RbTcF6 (Fm-3m)

This crystal was derived from LiTcF6 (R-3; itself a constructed crystal) by replacing Li by Rb.

How was it computed?
Structure relaxed by r2SCAN in our DFT code. Also run on that structure: RPA@r2SCAN (VASP). Relaxed separately: PBEsol (our DFT code).

Computing times, on virtual CPUs of a shared AMD EPYC server
Method | k-points | One run
r2SCAN (our DFT code) | 7×7×7 | 25 s on 1 CPU
r2SCAN (VASP) | 7×7×7 | not given
PBEsol (our DFT code) | 7×7×7 | 16 s on 1 CPU
RPA@r2SCAN (VASP) | n/a | not given
PBEsol+DMFT (w2dynamics) | 8×8×8 | not given
One run is the wall time to compute the 8-atom cell from scratch, at fixed geometry with those k-points, plus any analysis of its bands, orbitals and charges, which differs between methods. The RPA's time for a cell covers about twenty starts of its program, on the primitive cell and several k-meshes, which count as one run. DMFT's k-points and times are for primitive cells, which can have fewer atoms, and one run covers its bands and all the iterations of its loop.

The RPA's numerical error is about 5 meV per atom in a crystal with a clear gap and 15 in one without, or at times three times that, so it doesn't resolve smaller differences. The density of states is a broadened average over interpolated bands, and can be 20% or more from the value at the Fermi level itself. A review of the runs doubts the band gap from PBEsol+DMFT (w2dynamics), as the run may have ended in a false, metastable or unconverged electronic or spin state.

What does the calculation predict?
Property | Method and value
Formation energy (eV/atom) | r2SCAN gives −2.445, PBEsol gives −2.297, RPA@r2SCAN gives −2.325
Volume per atom (Å³) | r2SCAN gives 25.58, PBEsol gives 25.36
Bulk modulus (GPa) | PBEsol gives 13
Density of states at E_F (states/eV per atom) | r2SCAN gives 2.08, PBEsol gives 2.07

It has no band gap in r2SCAN, and the states at the Fermi level are mainly Tc d and F p. The hybrid HSE06 in our DFT code has no result, as its electronic state failed the program's own checks. The hybrid HSE06 in the program VASP has no result, as it failed a test of convergence. Dynamical mean-field theory (PBEsol+DMFT in w2dynamics; U = 4.2 eV and J = 0.58 eV on Tc d; a static U of 12 eV on F p) describes the paramagnet at 600 K. Such results depend on U and J, and some true Mott insulators stay metals. The paramagnet is a metal whose quasiparticles are damped, so its mass enhancement is rough. It has a mass enhancement of 4.3 and unscreened d moments of up to 1.9 μB.

What is known of its stability?
At 0 K, r2SCAN finds no imaginary vibration at the zone centre, though r2SCAN in the program VASP finds a vibration that is very soft or unstable.

Where are the atoms?
The crystal is cubic (Fm-3m). Its primitive cell in fractional coordinates:
a, b, c = 6.615, 6.615, 6.615 Å; α, β, γ = 60°, 60°, 60°
Rb 0 0 0
F 0.2996 0.2996 0.7004
F 0.7004 0.7004 0.2996
F 0.2996 0.7004 0.2996
F 0.7004 0.2996 0.7004
F 0.7004 0.2996 0.2996
F 0.2996 0.7004 0.7004
Tc 0.5 0.5 0.5